Relaxed structures: amorphous SiO2/HfO2 with an oxide layer of 50% Nd and 50% Rb

Each slab has the added oxide between SiO2 below and HfO2 above. Learned potentials melted, quenched and relaxed it. DFT then relaxed only its middle, for up to 12 steps.

A slab (Hf24Nd4O104Rb4Si24), relaxed in r2SCAN:
160
Lattice="10.5 0 0 0 10.5 0 0 0 29" pbc="T T F"
O 5.259 4.156 5.13
O 2.559 4.74 5.061
O 4.433 6.752 5.074
O 10.474 4.151 5.397
Si 4.066 5.213 5.508
O 2.59 8.597 5.507
O 5.955 1.586 5.615
O 5.133 9.379 5.57
O 7.864 3.404 5.808
O 10.284 9.016 5.785
Si 4.122 8.143 5.913
Si 6.244 3.152 5.995
Si 1.242 4.993 6.012
O 0.971 6.608 6.043
O 7.634 10.082 6.071
Si 6.064 0.06 6.229
Si 1.165 8.214 6.215
Si 9.262 3.897 6.472
Si 8.955 9.348 6.711
O 3.843 5.244 7.107
O 9.126 5.378 7.114
O 8.441 7.936 7.285
O 5.896 3.523 7.54
O 4.256 7.725 7.511
O 1.379 4.453 7.564
O 5.434 0.229 7.728
O 9.848 2.943 7.687
O 1.408 8.662 7.748
O 6.817 6.023 7.888
O 9.446 10.3 7.925
Si 8.358 6.497 7.964
Si 3.867 6.323 8.301
Si 6.134 4.733 8.602
Si 0.545 3.571 8.661
O 1.398 2.23 9.044
Si 5.966 0.492 9.292
O 7.554 0.991 9.286
O 4.811 5.476 9.301
O 2.75 7.028 9.294
Si 1.625 8.243 9.296
Si 8.93 0.15 9.389
O 8.847 6.47 9.454
O 6.962 4.106 9.803
O 1.762 9.805 9.89
O 0.185 4.564 9.973
Si 1.239 0.916 10.075
O 10.092 0.915 10.199
O 5.158 1.524 10.166
O 0.558 7.382 10.238
O 8.665 9.242 10.151
O 6.089 9.581 10.221
Si 10.061 6.09 10.391
Si 7.378 9.102 11.125
O 1.832 1.473 11.419
Nd 6.388 2.938 11.616
O 7.168 7.571 11.569
O 9.368 5.972 11.862
Rb 3.921 10.257 12.093
Si 7.8 6.326 12.446
O 7.695 10.103 12.389
O 8.475 2.14 12.5
Nd 0.341 2.806 12.515
O 6.857 5.059 12.537
O 4.487 2.433 13.159
Si 8.564 0.703 13.271
O 10.221 0.437 13.351
Rb 4.101 5.423 13.45
O 1.053 4.375 13.864
O 8.092 7.003 13.9
O 1.896 1.646 13.986
O 1.96 9.428 13.969
Rb 0.305 7.181 14.066
Si 1.075 0.217 14.324
Si 3.511 2.086 14.396
O 8.053 0.809 14.76
O 3.918 0.836 15.35
O 3.303 3.398 15.342
Si 7.307 7.401 15.303
O 6.65 8.867 15.28
O 6.211 6.131 15.431
Hf 1.365 4.071 15.842
O 0.796 0.129 15.903
Rb 7.78 3.549 16.042
O 10.436 2.77 16.193
Nd 2.997 9.373 16.228
O 0.775 5.878 16.375
O 3.89 6.735 16.483
O 8.325 7.275 16.516
Hf 7.475 10.417 16.503
Si 5.239 5.871 16.713
O 6.229 1.175 17.095
O 5.221 4.347 17.274
Nd 4.193 2.064 17.577
O 9.177 0.482 17.728
Hf 0.487 1.485 17.68
O 2.017 3.118 17.67
O 2.33 0.506 17.884
O 4.499 9.171 17.945
O 5.842 6.548 18.12
O 7.279 9.186 18.071
O 9.175 5.495 18.165
Hf 0.492 6.584 18.228
O 1.94 8.227 18.288
O 2.337 5.663 18.466
Hf 7.854 7.172 18.593
Hf 3.757 7.191 18.68
O 9.71 8.07 18.855
O 7.317 3.337 19.162
O 0.146 2.949 19.302
Hf 5.703 4.496 19.535
Hf 8.955 9.869 19.533
O 3.99 3.33 19.552
Hf 2.058 4.046 19.553
Hf 9.038 4.18 19.649
Hf 5.784 9.642 19.608
Hf 2.481 9.854 19.583
O 0.471 0.167 19.838
O 4.094 0.541 19.972
O 0.428 5.537 20.036
O 7.347 0.491 20.069
O 7.45 5.702 20.073
O 4.22 5.845 20.096
O 7.368 8.347 20.198
O 3.935 8.457 20.194
O 2.205 4.553 21.689
O 5.706 4.554 21.69
O 9.207 4.553 21.688
O 2.206 9.802 21.691
O 5.705 9.803 21.691
O 9.208 9.803 21.691
O 2.206 1.828 21.883
O 5.706 1.829 21.885
O 9.204 1.829 21.883
O 2.205 7.08 21.881
O 5.706 7.08 21.884
O 9.206 7.079 21.883
Hf 0.454 0.714 22.173
Hf 3.955 0.713 22.174
Hf 7.455 0.714 22.174
Hf 0.455 5.964 22.172
Hf 3.955 5.965 22.172
Hf 7.455 5.965 22.172
Hf 2.206 3.3 23.272
Hf 5.706 3.3 23.273
Hf 9.206 3.3 23.273
Hf 2.206 8.55 23.273
Hf 9.207 8.55 23.274
Hf 5.707 8.55 23.274
O 0.455 4.594 23.646
O 3.955 4.594 23.646
O 7.457 4.593 23.646
O 0.456 9.844 23.648
O 3.956 9.844 23.649
O 7.455 9.842 23.648
O 0.455 2.153 23.696
O 3.956 2.153 23.699
O 7.455 2.152 23.701
O 0.456 7.402 23.697
O 3.955 7.402 23.698
O 7.456 7.402 23.7

A slab (Hf24Nd4O104Rb4Si24), relaxed in r2SCAN:
160
Lattice="10.5 0 0 0 10.5 0 0 0 29" pbc="T T F"
O 8.712 0.802 5.085
O 0.924 1.578 5.2
O 3.072 6.178 5.241
O 3.571 0.845 5.252
O 9.361 3.34 5.327
O 2.744 3.464 5.341
O 8.337 8.736 5.527
O 6.132 10.405 5.483
O 0.664 5.128 5.648
Si 9.87 1.815 5.665
O 8.807 6.131 5.737
O 4.128 8.732 5.711
Si 2.43 1.911 5.769
Si 7.721 10.218 5.829
Si 2.249 4.91 5.889
Si 4.583 10.281 6.01
Si 9.651 4.77 6.071
Si 3.612 7.319 6.297
Si 8.448 7.494 6.567
O 4.711 6.505 7.175
O 9.931 1.533 7.268
O 7.008 7.413 7.261
O 2.352 7.602 7.307
O 2.51 1.845 7.396
O 7.852 10.403 7.441
O 2.392 4.998 7.514
O 4.439 0.126 7.613
O 9.295 4.494 7.643
O 9.434 7.773 7.845
O 7.606 2.42 7.937
O 6.715 4.896 8.025
Si 6.062 6.389 8.036
Si 8.604 1.15 8.122
Si 2.115 6.365 8.346
Si 3.667 1.329 8.415
Si 7.96 3.932 8.396
O 4.771 2.489 8.791
O 0.617 6.226 8.916
Si 9.94 7.236 9.359
O 5.784 6.969 9.525
O 8.653 0.738 9.649
O 3.049 6.428 9.642
O 3.022 0.757 9.762
O 8.56 3.868 9.854
Si 5.272 3.021 10.301
O 0.163 8.389 10.263
O 5.543 4.611 10.36
O 8.868 6.525 10.377
Rb 6.351 9.673 10.419
O 0.458 0.702 10.498
O 6.688 2.381 10.806
Si 5.591 6.128 10.92
Si 1.976 0.57 10.997
Si 9.462 0.786 11.058
Si 8.035 3.229 11.22
Si 2.787 5.979 11.186
O 2.402 4.41 11.262
O 4.294 2.637 11.484
O 2.191 9.542 11.487
Si 1.027 8.393 11.674
O 9.129 2.202 11.782
O 4.256 6.355 11.803
O 6.774 6.691 11.851
O 1.695 6.926 11.876
O 8.817 10.094 11.913
Si 8.333 6.118 11.952
O 2.094 1.747 12.095
Si 2.934 3.153 12.222
O 7.954 4.5 12.17
O 0.209 8.724 12.992
O 9.165 6.535 13.189
Si 9.503 9.776 13.44
O 2.986 3.656 13.687
O 10.234 0.624 13.875
Rb 10.465 3.977 14.254
Rb 5.739 7.981 14.302
O 8.384 9.156 14.373
O 3.207 9.246 14.773
Nd 1.646 0.278 15.265
Rb 7.999 1.411 15.542
Nd 9.113 7.273 15.669
Nd 3.551 3.771 15.939
O 4.353 5.922 15.878
Nd 2.59 7.447 15.874
O 7.214 5.95 15.996
O 5.337 2.393 16.128
O 1.378 2.465 16.08
O 0.589 6.074 16.057
O 0.482 9.065 16.123
Hf 5.867 6.1 17.385
O 7.024 7.92 17.7
O 1.777 0.447 17.754
O 2.112 4.329 17.78
O 4.459 7.784 17.805
O 6.977 0.487 17.867
O 9.777 0.743 17.854
O 9.911 4.069 17.915
O 4.439 0.474 17.997
Hf 0.708 2.364 17.973
O 4.894 4.198 17.995
O 9.7 7.536 17.957
O 1.769 7.609 17.985
Hf 5.638 2.154 18.054
Hf 0.631 5.814 18.171
Hf 0.525 9.345 18.195
Hf 5.793 9.388 18.408
O 7.33 5.7 18.986
O 7.36 2.614 19.055
Hf 8.449 0.67 19.378
Hf 3.36 4.244 19.445
Hf 8.298 7.569 19.391
Hf 3.057 0.579 19.46
O 2.061 2.394 19.452
Hf 8.589 4.14 19.469
Hf 3.184 7.579 19.497
O 2.002 5.851 19.729
O 1.969 9.358 19.713
O 7.231 9.353 19.805
O 9.718 9.418 19.805
O 9.762 2.344 19.926
O 4.54 2.353 19.861
O 9.769 5.889 19.895
O 4.521 5.959 19.907
O 4.496 9.326 19.967
O 3.355 0.634 21.567
O 8.608 0.628 21.566
O 3.356 4.122 21.558
O 8.611 4.14 21.558
O 3.362 7.611 21.564
O 8.614 7.639 21.556
O 5.885 4.131 21.745
O 5.887 7.627 21.747
O 0.634 0.63 21.772
O 5.88 0.632 21.761
O 0.633 4.133 21.759
O 0.641 7.634 21.756
Hf 4.764 2.382 22.048
Hf 4.765 5.877 22.042
Hf 10.021 5.886 22.043
Hf 4.773 9.376 22.045
Hf 10.022 2.383 22.05
Hf 10.021 9.38 22.055
Hf 7.353 0.632 23.146
Hf 2.105 4.129 23.147
Hf 7.349 4.135 23.138
Hf 2.104 7.625 23.149
Hf 7.355 7.63 23.138
Hf 2.106 0.629 23.155
O 3.395 2.382 23.524
O 8.641 2.389 23.512
O 3.395 5.868 23.518
O 8.642 5.889 23.509
O 3.397 9.373 23.512
O 8.645 9.382 23.521
O 0.954 2.383 23.58
O 6.202 2.388 23.571
O 0.952 5.883 23.576
O 6.2 5.882 23.567
O 0.956 9.375 23.585
O 6.206 9.378 23.57

A slab (Hf24Nd4O104Rb4Si24), relaxed in r2SCAN:
160
Lattice="10.5 0 0 0 10.5 0 0 0 29" pbc="T T F"
O 7.79 6.24 5.033
O 10.41 6.859 5.023
O 4.939 6.402 5.085
O 6.233 4.165 5.258
O 9.533 4.225 5.363
O 2.525 7.428 5.408
O 0.733 9.463 5.394
O 2.498 0.951 5.573
Si 6.339 5.727 5.588
Si 9.263 5.832 5.615
O 10.414 1.648 5.679
O 7.831 2.153 5.655
Si 0.988 7.881 5.743
O 5.089 1.95 5.817
Si 1.001 0.464 6.021
Si 6.422 2.822 6.125
Si 9.294 2.764 6.089
Si 3.802 6.824 6.2
Si 3.625 1.691 6.484
O 2.949 3.075 6.971
O 3.467 5.588 7.233
O 6.349 5.993 7.195
O 9.305 6.053 7.24
O 4.55 7.909 7.165
O 0.857 7.606 7.346
O 0.977 0.293 7.627
O 1.061 4.887 7.582
O 3.947 0.714 7.718
O 9.174 3.035 7.712
O 6.599 3.22 7.712
O 7.126 8.416 7.67
Si 2.572 4.368 7.845
Si 5.906 7.375 7.9
Si 0.24 6.236 7.975
O 9.079 9.995 8.358
O 6.504 0.295 8.463
Si 7.905 3.385 8.69
Si 7.565 9.588 8.689
Si 4.959 0.497 8.912
Si 0.051 10.428 8.901
O 2.957 4.234 9.415
O 8.103 4.825 9.469
O 5.666 7.127 9.47
O 0.339 6.391 9.557
O 0.78 9.24 9.746
O 4.431 9.698 9.729
O 10.332 1.148 9.926
O 4.819 1.778 9.879
O 7.671 2.365 9.928
O 7.403 8.972 10.207
Si 6.421 7.762 10.744
Si 3.247 4.484 11.013
Si 8.172 5.246 11.042
Si 0.553 6.128 11.127
Si 1.082 9.065 11.33
Si 4.163 9.453 11.308
O 7.354 6.609 11.404
Si 4.562 1.857 11.46
Si 7.54 2.434 11.548
O 1.81 5.189 11.538
Si 10.258 1.26 11.565
O 4.487 5.23 11.613
O 9.663 5.484 11.608
O 2.68 8.915 11.598
O 3.404 2.954 11.738
O 5.338 8.419 11.778
O 7.671 4.01 11.945
O 0.584 7.594 11.854
O 0.503 2.533 12.04
O 4.242 0.388 12.064
O 8.642 1.357 12.052
O 6.021 2.182 12.136
O 0.317 10.273 12.089
Nd 5.465 4.455 13.8
Nd 1.394 3.362 14.004
Rb 9.011 7.184 13.989
O 2.398 1.427 14.533
O 7.337 3.195 14.615
O 6.244 6.348 14.558
Rb 8.262 0.283 14.778
O 10.217 4.805 14.818
Rb 2.441 7.387 14.816
O 3.471 4.295 14.923
Rb 4.941 0.612 15.181
O 10.303 2.087 15.338
O 0.119 9.574 15.38
Hf 8.935 3.582 15.682
Hf 1.323 0.624 15.92
O 6.896 8.737 16.104
O 2.883 9.724 16.155
Hf 6.548 6.766 16.416
O 7.848 5.084 16.727
Nd 3.357 3.857 17.241
O 1.825 2.184 17.332
O 5.314 5.274 17.372
Nd 10.188 8.671 17.38
O 8.298 2.617 17.532
O 5.195 2.538 17.598
O 1.767 7.528 17.633
O 5.007 7.721 17.668
O 8.186 7.428 17.761
O 5.084 10.259 17.787
Hf 6.719 3.851 17.997
Hf 3.275 9.141 17.986
O 8.612 10.27 18.003
O 1.128 10.297 18.064
Hf 6.806 9.212 18.185
O 10.353 5.34 18.88
O 3.175 5.346 19.015
Hf 4.978 1.232 19.24
Hf 1.641 1.407 19.199
Hf 8.432 1.391 19.189
Hf 8.681 6.31 19.339
Hf 4.95 6.44 19.258
Hf 1.496 6.456 19.289
O 3.256 0.086 19.421
O 6.857 5.313 19.412
O 6.743 0.203 19.594
O 10.27 2.147 19.689
O 3.307 2.597 19.675
O 6.792 2.671 19.707
O 3.324 7.803 19.743
O 10.236 7.764 19.732
O 6.63 7.883 19.753
O 1.519 1.395 21.373
O 5.017 1.393 21.373
O 8.518 1.394 21.374
O 1.516 6.644 21.374
O 5.018 6.644 21.376
O 8.518 6.644 21.376
O 1.521 3.919 21.566
O 5.018 3.919 21.569
O 8.519 3.917 21.573
O 1.519 9.169 21.569
O 5.021 9.168 21.569
O 8.518 9.168 21.573
Hf 3.269 2.805 21.858
Hf 6.767 2.806 21.858
Hf 10.27 2.805 21.857
Hf 3.269 8.056 21.858
Hf 6.768 8.055 21.863
Hf 10.269 8.055 21.86
Hf 1.52 0.141 22.956
Hf 5.019 0.14 22.956
Hf 8.519 0.14 22.958
Hf 1.52 5.389 22.956
Hf 5.018 5.39 22.959
Hf 8.52 5.39 22.959
O 3.268 1.433 23.329
O 6.765 1.432 23.328
O 10.269 1.431 23.327
O 3.265 6.683 23.328
O 6.768 6.682 23.334
O 10.269 6.68 23.331
O 3.269 4.242 23.385
O 6.767 4.243 23.383
O 10.272 4.24 23.382
O 3.27 9.493 23.383
O 6.768 9.493 23.387
O 10.269 9.492 23.383

A slab (Hf24Nd4O104Rb4Si24), relaxed in r2SCAN:
160
Lattice="10.5 0 0 0 10.5 0 0 0 29" pbc="T T F"
O 7.074 5.351 5.093
O 8.519 3.264 5.164
O 4.987 6.878 5.253
O 9.658 9.838 5.285
O 0.181 1.954 5.433
O 0.359 4.674 5.445
O 5.812 2.971 5.531
O 2.232 6.563 5.523
O 10.15 7.222 5.456
O 7.643 7.976 5.534
O 3.707 4.437 5.568
Si 6.57 6.749 5.744
Si 7.146 3.866 5.762
Si 9.993 3.36 5.856
Si 3.713 6.039 5.916
Si 0.732 6.16 6.025
Si 9.18 8.419 5.961
Si 0.029 0.477 6.084
O 3.584 1.677 6.176
Si 4.358 3.107 6.265
O 1.559 10.446 6.293
Si 2.772 0.63 7.135
O 6.54 6.491 7.332
O 7.267 3.893 7.386
O 9.779 0.637 7.529
O 9.819 3.483 7.467
O 3.912 6.239 7.52
O 9.44 8.628 7.58
O 0.684 6.24 7.655
O 3.672 9.899 7.736
O 4.418 3.445 7.836
Rb 6.436 0.906 7.909
Si 8.556 4.02 8.341
Si 5.299 6.483 8.344
O 2.139 1.494 8.363
Si 9.726 9.904 8.605
O 8.817 5.601 8.664
O 5.216 8.026 8.914
Si 10.311 6.215 9.118
Si 4.085 9.17 9.227
Si 4.41 3.928 9.345
O 0.695 9.969 9.285
O 5.391 5.253 9.427
O 8.565 0.155 9.492
O 8.283 2.921 9.509
O 2.907 4.335 9.629
Si 1.319 0.939 9.666
O 9.965 7.572 9.968
O 2.899 8.448 10.021
O 0.077 1.857 10.111
O 4.798 2.538 10.088
O 4.757 10.426 10.081
Si 8.971 1.615 10.233
O 0.58 5.213 10.184
O 2.489 0.919 10.751
Si 4.093 1.239 10.837
Si 2.038 4.859 10.881
O 2.742 6.194 11.447
Si 2.603 7.838 11.563
Si 9.956 8.057 11.647
O 8.411 1.506 11.709
O 9.596 9.657 11.658
O 2.088 3.642 11.966
O 1.058 8.053 11.961
O 4.217 1.688 12.365
O 9.065 7.233 12.643
O 3.558 8.501 12.619
Si 8.777 0.168 12.667
Si 3.025 2.734 13.07
O 7.437 10.046 13.225
O 9.746 0.754 13.796
O 2.168 1.663 13.89
Rb 10.323 4.83 13.966
O 3.785 3.694 14.054
Nd 3.136 9.91 14.431
Rb 6.401 2.188 14.613
Nd 7.515 8.426 14.816
Rb 3.606 6.187 15.268
O 5.415 8.71 15.351
O 4.447 0.627 15.777
Hf 9.825 1.081 15.761
O 8.888 6.679 15.85
O 9.01 2.863 15.938
O 0.908 7.866 15.909
O 1.263 0.348 15.966
Nd 2.974 2.473 16.107
O 8.453 10.171 16.064
O 1.406 4.233 16.385
O 3.177 8.715 16.506
O 4.729 3.808 16.663
Si 10.132 7.292 16.653
Hf 4.987 9.583 17.127
Hf 1.589 9.419 17.386
Nd 8.465 4.588 17.451
O 6.869 8.553 17.636
O 9.857 8.516 17.748
O 10.386 6.135 17.838
O 9.996 0.717 17.906
O 6.521 5.938 17.896
O 6.477 0.546 17.991
O 3.134 0.179 18.061
O 3.181 5.58 18.248
Hf 8.243 9.958 18.184
Hf 1.335 4.588 18.266
Hf 5.116 4.525 18.383
O 1.892 2.707 18.687
O 6.93 3.437 18.665
O 10.026 3.658 18.888
O 4.685 8.249 18.922
O 1.567 8.286 19.135
Hf 6.61 7.31 19.342
O 4.578 2.869 19.417
Hf 10.28 1.826 19.531
Hf 3.156 1.406 19.611
Hf 6.398 1.774 19.57
Hf 3.171 7.087 19.591
Hf 10.02 7.298 19.631
O 8.346 8.595 19.758
O 8.372 0.916 19.922
O 8.45 6.039 19.904
O 1.31 0.632 20.134
O 1.283 5.891 20.081
O 4.976 5.943 20.09
O 4.896 0.484 20.16
O 3.118 1.847 21.708
O 6.623 1.844 21.708
O 10.121 1.847 21.711
O 3.118 7.098 21.71
O 6.623 7.095 21.705
O 10.124 7.096 21.705
O 3.122 4.569 21.904
O 6.622 4.567 21.898
O 10.122 4.567 21.907
O 3.12 9.82 21.907
O 6.622 9.816 21.901
O 10.121 9.819 21.902
Hf 1.37 0.434 22.194
Hf 4.872 0.432 22.19
Hf 8.372 0.434 22.192
Hf 1.372 5.684 22.193
Hf 4.872 5.683 22.189
Hf 8.372 5.682 22.188
Hf 3.121 3.096 23.294
Hf 6.621 3.096 23.291
Hf 10.121 3.096 23.297
Hf 3.12 8.346 23.295
Hf 6.622 8.345 23.291
Hf 10.12 8.345 23.291
O 1.371 1.801 23.668
O 4.871 1.8 23.663
O 8.372 1.801 23.667
O 1.372 4.244 23.721
O 4.872 4.242 23.716
O 8.368 4.244 23.718
O 4.873 7.049 23.663
O 1.369 7.051 23.668
O 8.373 7.051 23.661
O 1.368 9.494 23.719
O 4.872 9.491 23.717
O 8.37 9.493 23.718

A slab (Hf24Nd4O104Rb4Si24), relaxed in r2SCAN:
160
Lattice="10.5 0 0 0 10.5 0 0 0 29" pbc="T T F"
O 1.726 0.815 5.048
O 8.563 4.352 5.102
O 4.494 1.259 5.247
O 8.873 7.211 5.181
O 9.904 9.843 5.169
O 7.326 1.817 5.372
O 9.898 2.016 5.406
O 2.766 3.223 5.429
Si 0.227 0.651 5.71
Si 2.967 1.622 5.74
O 5.592 3.574 5.653
O 6.58 5.995 5.71
Si 8.563 2.838 5.787
Si 8.208 5.837 5.758
Si 5.797 2.002 5.915
O 1.761 5.754 5.934
Si 9.53 8.482 5.997
Si 2.728 4.519 6.383
Si 5.654 4.928 6.519
O 4.114 5.325 6.644
O 0.451 7.987 6.551
Si 1.43 6.865 7.085
O 8.553 8.902 7.21
O 0.432 0.506 7.326
O 2.876 1.287 7.334
O 8.64 5.703 7.328
O 8.455 3.114 7.401
O 5.712 1.647 7.486
O 2.737 7.598 7.715
O 2.188 3.916 7.798
O 6.353 4.644 7.965
Si 7.969 4.474 8.175
Si 1.719 0.686 8.309
O 0.811 6.047 8.337
O 6.681 10.021 8.628
Si 8.082 9.222 8.707
O 5.248 7.244 8.84
Si 5.993 0.928 8.932
Si 3.619 7.139 9.006
Si 1.694 4.879 9.069
O 0.828 1.643 9.333
O 3.137 5.646 9.358
O 7.828 7.81 9.432
O 2.04 9.972 9.362
O 9.122 10.293 9.398
O 8.472 4.627 9.666
O 6.959 1.876 9.802
O 4.717 0.697 9.914
Si 6.375 7.38 10.02
Si 10.063 0.951 10.106
Rb 4.693 3.786 10.086
O 1.115 4.237 10.366
O 3.382 7.917 10.389
O 9.24 2.119 10.835
O 6.534 5.961 10.777
Si 1.775 10.091 11.021
Si 7.84 5.036 11.113
O 6.084 8.478 11.139
O 0.258 0.089 11.298
Si 7.665 2.135 11.265
O 2.776 0.716 11.575
Si 4.39 0.843 11.551
O 7.195 3.65 11.624
Si 2.857 7.564 11.9
O 1.787 8.795 11.999
O 4.882 2.231 12.1
O 8.871 5.635 12.153
O 2.25 6.164 12.244
O 7.401 1.318 12.588
Nd 0.619 4.753 12.607
Si 5.48 8.682 12.626
O 4.96 10.209 12.56
O 4.162 7.756 12.853
Rb 9.164 9.678 13.444
O 6.505 8.366 13.809
Hf 5.96 2.614 13.863
O 6.758 4.356 14.231
O 4.13 3.272 14.427
O 10.381 6.093 14.398
O 1.406 3.594 14.532
Nd 8.109 6.152 14.525
Rb 4.579 6.05 15.115
O 6.306 1.218 15.185
Si 2.802 3.185 15.312
Nd 5.969 9.62 15.861
O 2.74 1.725 16.037
O 8.105 8.12 16.093
O 8.757 4.666 16.227
Nd 0.494 5.151 16.281
O 2.877 4.424 16.427
O 4.03 8.557 16.377
Rb 8.53 1.629 16.844
O 6.637 3.342 17.863
O 1.613 6.654 17.879
O 7.072 9.788 17.92
Hf 2.812 1.277 17.952
O 1.442 3.05 18.035
O 6.783 6.522 17.963
Hf 3.153 8.232 18.048
O 1.776 9.939 17.954
Hf 7.958 4.795 18.052
O 4.085 6.339 18.102
Hf 8.16 8.041 18.077
O 4.432 0.131 18.279
O 9.449 6.332 18.254
Hf 3.014 4.638 18.511
O 3.981 2.804 18.613
O 9.355 3.84 19.03
O 9.889 1.069 19.206
O 9.803 8.562 19.224
Hf 0.459 6.736 19.527
Hf 5.866 9.982 19.518
Hf 0.313 2.786 19.623
Hf 5.728 3.132 19.578
Hf 5.518 6.522 19.592
O 4.52 8.351 19.558
Hf 0.58 10.056 19.583
O 1.888 1.232 20.022
O 4.438 4.792 19.982
O 6.972 4.846 20.044
O 1.535 4.882 19.98
O 1.76 8.247 20.049
O 7.033 8.209 20.017
O 6.609 1.315 20.055
O 0.547 3.037 21.698
O 5.797 3.037 21.704
O 0.545 6.538 21.699
O 5.795 6.539 21.704
O 0.545 10.036 21.699
O 5.794 10.038 21.705
O 3.076 3.038 21.898
O 8.325 3.038 21.901
O 3.074 6.537 21.898
O 8.322 6.54 21.902
O 3.073 10.038 21.899
O 8.322 10.038 21.902
Hf 1.962 1.288 22.182
Hf 7.211 1.289 22.19
Hf 1.963 4.786 22.183
Hf 7.213 4.788 22.188
Hf 1.961 8.287 22.183
Hf 7.209 8.289 22.191
Hf 4.548 3.036 23.288
Hf 9.8 3.037 23.286
Hf 4.546 6.536 23.288
Hf 9.799 6.538 23.286
Hf 4.545 10.037 23.289
Hf 9.798 10.037 23.286
O 0.593 1.288 23.654
O 3.401 1.288 23.711
O 5.842 1.287 23.661
O 8.653 1.289 23.714
O 0.594 4.785 23.654
O 3.402 4.787 23.712
O 5.843 4.787 23.658
O 8.654 4.79 23.713
O 0.593 8.288 23.657
O 3.401 8.287 23.71
O 5.841 8.287 23.663
O 8.653 8.29 23.715

A slab (Hf24Nd4O104Rb4Si24), relaxed in r2SCAN:
160
Lattice="10.5 0 0 0 10.5 0 0 0 29" pbc="T T F"
O 9.453 1.031 5.088
O 2.692 1.472 5.101
O 0.976 9.902 5.08
O 3.265 4.152 5.323
O 4.354 6.725 5.346
O 9.105 8.671 5.287
O 3.424 9.337 5.273
O 8.498 3.562 5.47
Si 9.963 10.041 5.6
O 0.69 3.065 5.718
Si 2.359 10.477 5.695
O 5.934 4.643 5.758
O 8.193 6.123 5.814
Si 9.647 2.476 5.883
Si 2.338 2.895 5.851
Si 4.397 5.188 5.961
Si 4.208 8.184 6.093
Si 7.524 4.675 6.198
Si 8.807 7.499 6.42
O 5.645 8.907 6.372
O 9.979 10.101 7.222
O 2.252 0.192 7.327
O 10.143 7.243 7.283
O 9.347 2.107 7.446
O 2.799 2.696 7.407
O 3.351 7.867 7.446
O 3.961 5.355 7.529
O 7.769 8.031 7.527
O 7.481 0.161 7.574
Si 6.704 9.219 7.557
O 7.533 4.379 7.785
Si 9.003 0.622 8.003
Si 2.952 1.328 8.272
Si 3.072 6.487 8.282
O 1.5 6.109 8.415
O 4.458 0.77 8.536
Si 10.463 6.517 8.676
O 9.729 5.106 8.954
O 5.98 9.253 9.036
Si 8.187 4.543 9.275
O 9.421 0.061 9.518
Si 5.255 0.041 9.725
O 2.286 1.308 9.769
O 3.642 6.658 9.758
O 9.998 7.701 9.796
O 8.135 3.012 9.905
O 1.415 9.407 9.861
Si 10.319 9.306 10.15
O 7.635 5.615 10.306
O 6.269 1.054 10.451
O 4.036 10.021 10.715
Si 2.45 10.409 10.654
Si 7.18 2.311 11.106
O 3.415 4.235 11.093
Si 3.708 5.862 11.138
Rb 0.044 2.594 11.457
O 6.11 3.499 11.456
O 5.213 6.074 11.685
O 9.991 9.411 11.762
O 0.043 5.484 11.972
Nd 8.698 6.693 12.005
O 2.558 6.449 12.127
O 1.85 10.435 12.129
O 7.981 1.807 12.345
Si 5.916 4.78 12.428
Si 3.415 3.529 12.605
O 3.334 2.011 12.948
Si 1.369 5.583 12.862
Si 0.52 10.007 12.989
O 1.984 4.106 13.226
O 7.189 5.353 13.212
O 4.667 4.277 13.396
Rb 5.411 0.456 13.563
O 0.151 0.778 13.87
O 0.804 8.691 13.859
O 1.133 6.231 14.297
O 9.127 7.179 14.349
Si 0.164 7.464 14.765
Nd 1.872 1.863 15.107
O 3.228 0.087 15.264
Rb 8.439 2.344 15.371
Nd 7.044 6.084 15.604
Rb 3.331 5.085 15.781
O 0.793 3.605 16.099
O 5.276 7.42 16.07
Nd 3.108 8.664 16.106
O 6.205 4.133 16.194
O 0.683 7.738 16.228
O 1.858 1.767 17.772
O 4.526 2.095 17.837
O 7.231 6.145 17.843
O 9.805 2.066 17.93
O 9.812 5.683 17.855
O 4.434 9.261 17.909
O 7.043 2.009 17.975
Hf 0.456 3.958 18.037
O 1.856 5.732 17.994
O 1.81 9.21 17.985
O 9.771 9.207 18.02
O 6.94 9.258 17.998
Hf 5.709 3.76 18.129
O 4.677 5.615 18.083
Hf 0.419 7.402 18.298
Hf 5.66 7.487 18.259
Hf 0.387 0.382 18.45
Hf 5.695 0.426 18.421
Hf 3.054 2.134 19.415
Hf 8.389 2.192 19.489
Hf 3.168 5.598 19.507
Hf 8.368 5.688 19.46
Hf 8.312 9.156 19.507
O 9.455 3.93 19.594
Hf 3.082 9.175 19.57
O 4.195 3.806 19.664
O 9.447 7.403 19.737
O 4.177 7.451 19.688
O 4.215 0.43 19.804
O 1.676 3.801 19.784
O 6.942 3.983 19.794
O 9.436 0.43 19.858
O 1.665 0.408 20.001
O 6.918 0.413 20.001
O 1.656 7.477 19.954
O 6.898 7.466 19.967
O 2.81 2.174 21.619
O 8.06 2.173 21.621
O 2.809 5.668 21.617
O 8.059 5.67 21.622
O 2.808 9.173 21.614
O 8.057 9.171 21.62
O 0.282 2.177 21.815
O 5.532 2.169 21.809
O 0.28 5.672 21.813
O 5.531 5.666 21.814
O 0.28 9.173 21.815
O 5.53 9.167 21.811
Hf 1.396 0.424 22.101
Hf 6.647 0.419 22.102
Hf 1.399 3.924 22.103
Hf 6.649 3.918 22.102
Hf 1.394 7.422 22.099
Hf 6.645 7.418 22.102
Hf 4.064 2.168 23.203
Hf 9.312 2.173 23.206
Hf 4.061 5.665 23.203
Hf 9.312 5.67 23.206
Hf 4.058 9.167 23.2
Hf 9.309 9.171 23.205
O 2.766 0.419 23.574
O 5.208 0.418 23.624
O 8.015 0.422 23.577
O 10.457 0.423 23.627
O 2.768 3.922 23.578
O 5.21 3.914 23.628
O 8.018 3.921 23.579
O 10.46 3.924 23.632
O 2.764 7.423 23.57
O 5.205 7.416 23.626
O 8.014 7.424 23.577
O 10.456 7.42 23.628
